Relaxed surfaces of BaSn3S4 (P21/c)

Miller indices refer to the conventional cell with roughly a = 12.9 Å, b = 11.8 Å, c = 6.0 Å, beta = 112.9°. A slab's termination, or an adsorbate's site, needn't be the most stable one. Unless it was free, the lattice is the bulk crystal's, which may come from another functional.

A (010) slab (4 Ba, 16 S and 12 Sn atoms), relaxed in r2SCAN+rVV10:
32
Lattice="6.0403 0 0 -1.0225 11.8573 0 0 0 25.6277" pbc="T T F"
Ba 3.687 2.253 8.131
Sn 3.726 8.275 8.407
S 0.658 1.963 8.549
Sn 0.982 5.271 8.498
Sn -0.342 11.298 8.526
S 1.164 7.893 8.601
S 4.417 5.258 8.65
S 3.046 10.981 8.701
S 4.232 7.94 10.979
S 3.633 2.042 11.112
S 1.392 5.272 11.063
S 0.019 11.007 11.079
Sn 4.017 5.319 11.197
Sn 0.866 8.091 11.161
Sn 2.597 11.386 11.201
Ba 0.614 2.234 11.816
Ba 4.404 9.624 13.811
Sn 2.421 0.471 14.426
Sn 1 6.539 14.431
S 4.999 0.851 14.549
Sn 4.152 3.766 14.467
S 1.385 9.816 14.515
S 0.786 3.917 14.648
S 3.626 6.586 14.565
S 1.972 0.876 16.927
S 3.853 3.965 17.027
S 0.6 6.599 16.977
Sn 5.36 0.56 17.102
Sn 4.036 6.586 17.13
S 4.36 9.894 17.078
Sn 1.291 3.582 17.221
Ba 1.331 9.604 17.497

A (110) slab (8 Ba, 32 S and 24 Sn atoms), relaxed in r2SCAN+rVV10:
64
Lattice="6.0403 0 0 -1.0225 16.7252 0 0 0 33.3208" pbc="T T F"
Sn 4.099 2.49 8.059
S 1.46 2.48 8.18
S 4.036 10.167 8.965
Sn 1.444 9.959 9.102
S 4.496 4.293 9.885
Sn 1.126 4.369 9.918
Sn 1.072 0.522 9.981
S 4.485 0.743 10.015
Ba 4.333 7.604 10.634
S 1.013 11.965 10.682
Sn 4.476 11.675 10.916
S 1.33 8.141 10.983
Ba 2.494 14.717 11.589
S 1.459 2.451 11.733
Sn 4.062 2.478 11.969
S -0.517 15.312 12.257
S 4.396 9.865 12.75
Sn 0.897 5.91 13.006
S 3.499 5.881 13.253
Ba 1.371 10.321 13.311
S 3.566 0.242 13.859
Sn -0.519 13.427 13.932
S 2.963 13.209 14.327
Ba 0.558 0.881 14.462
S 0.49 7.606 14.942
S 0.519 4.092 14.992
Sn 3.925 7.831 14.962
Sn 3.921 3.884 15.141
Sn 2.525 15.273 15.761
S -0.026 14.895 16.012
Sn 4.113 10.971 16.339
S 1.457 10.86 16.547
S 3.561 5.866 16.774
Sn 0.905 5.755 16.981
S 5.044 1.831 17.308
Sn 2.493 1.452 17.56
Sn 1.096 12.841 18.18
S 4.499 12.633 18.329
Sn 1.092 8.894 18.359
S 4.528 9.119 18.379
Ba 4.46 15.844 18.859
S 2.055 3.517 18.993
Sn 5.536 3.298 19.389
S 1.452 16.483 19.462
Ba 3.647 6.404 20.01
S 1.519 10.845 20.068
Sn 4.121 10.816 20.315
S 0.622 6.861 20.571
S 5.535 1.413 21.064
Sn 0.956 14.248 21.352
S 3.559 14.274 21.587
Ba 2.524 2.009 21.732
S 3.687 8.585 22.338
Sn 0.542 5.05 22.405
S 4.005 4.76 22.638
Ba 0.685 9.122 22.687
S 0.533 15.982 23.306
Sn 3.945 16.203 23.339
S 0.522 12.432 23.436
Sn 3.892 12.356 23.403
Sn 3.574 6.766 24.218
S 0.982 6.558 24.356
S 3.558 14.245 25.141
Sn 0.919 14.235 25.262

A (100) slab (4 Ba, 16 S and 12 Sn atoms), relaxed in r2SCAN+rVV10 with the first 14 atoms held:
32
Lattice="6.0403 0 0 0 11.7957 0 0 0 26.1039" pbc="T T F"
S 4.059 7.648 10.997
S 1.039 10.045 10.997
S 2.39 1.758 12.178
S 5.41 4.14 12.178
Ba 5.401 0.984 12.347
Ba 2.381 4.914 12.347
Sn 5.158 7.477 13.901
Sn 2.138 10.217 13.901
S 2.522 7.617 14.165
S 5.542 10.076 14.165
Sn 1.859 1.587 15.336
Sn 4.879 4.311 15.336
S 4.468 1.74 15.411
S 1.448 4.158 15.411
S 0.462 7.674 8.006
S 3.482 10.02 8.006
Ba 3.488 6.894 8.089
Ba 0.468 10.799 8.089
S 5.11 1.692 9.279
S 2.09 4.206 9.279
Sn 2.517 1.708 9.65
Sn 5.537 4.19 9.65
Sn 0.549 7.533 10.513
Sn 3.569 10.16 10.513
S 5.572 7.585 16.624
S 2.552 10.108 16.624
Sn 2.175 7.557 16.724
Sn 5.195 10.137 16.724
S 1.476 1.719 17.936
S 4.497 4.179 17.936
Sn 4.873 1.598 18.05
Sn 1.853 4.299 18.05

A (210) slab (8 Ba, 32 S and 24 Sn atoms), relaxed in r2SCAN+rVV10 with the first 24 atoms held:
64
Lattice="6.0403 0 0 -1.0225 26.4035 0 0 0 26.3827" pbc="T T F"
S 3.518 5.548 11.457
S 4.387 18.64 11.589
Sn -0.428 22.415 11.684
Sn 0.882 5.555 11.756
Sn 1.161 9.028 11.896
S 4.593 9.199 11.897
Ba 1.359 19.256 12.088
S 3.037 22.306 12.109
Sn 2.593 24.723 12.844
S 1.573 11.359 12.983
Sn 4.181 11.462 13.119
S 5.001 1.956 13.197
S 0.017 24.447 13.186
Sn 0.837 14.942 13.264
S 3.445 15.044 13.4
Sn 2.425 1.68 13.539
S 1.981 4.098 14.273
Ba 3.659 7.147 14.295
S 0.425 17.205 14.486
Sn 3.857 17.375 14.487
Sn 4.136 20.848 14.627
Sn 5.445 3.989 14.699
S 0.63 7.763 14.794
S 1.5 20.856 14.925
Sn 0.834 4.565 7.992
S 3.988 17.706 7.954
S 3.514 4.574 8.091
Sn 1.416 17.557 8.247
S 1.015 19.966 9.059
Ba 2.507 22.908 9.148
Sn 3.879 6.828 9.244
S 0.473 6.751 9.308
Sn 4.457 19.783 9.307
Sn 4.201 10.197 9.435
S -0.503 23.612 9.486
S 1.572 10.292 9.598
S 0.508 3.315 10.261
Ba 4.321 15.832 10.344
Sn 3.864 3.175 10.379
S 2.545 25.731 10.546
S 4.63 12.534 10.623
S 1.315 16.426 10.642
Sn 1.247 12.624 10.659
Ba 0.553 0.046 10.84
Ba 4.465 26.358 15.543
S 3.703 9.978 15.74
Sn 3.771 13.78 15.723
S 2.473 0.673 15.836
S 0.388 13.87 15.76
Ba 0.696 10.572 16.039
Sn 1.154 23.229 16.003
S 4.51 23.088 16.122
S 3.445 16.112 16.785
S 5.521 2.791 16.897
Sn 0.817 16.206 16.948
Sn 0.561 6.621 17.076
Sn 1.139 19.576 17.138
S 4.545 19.653 17.074
Ba 2.511 3.496 17.235
S 4.003 6.437 17.324
Sn 3.601 8.847 18.136
S 1.504 21.83 18.291
S 1.03 8.698 18.429
Sn 4.183 21.838 18.391
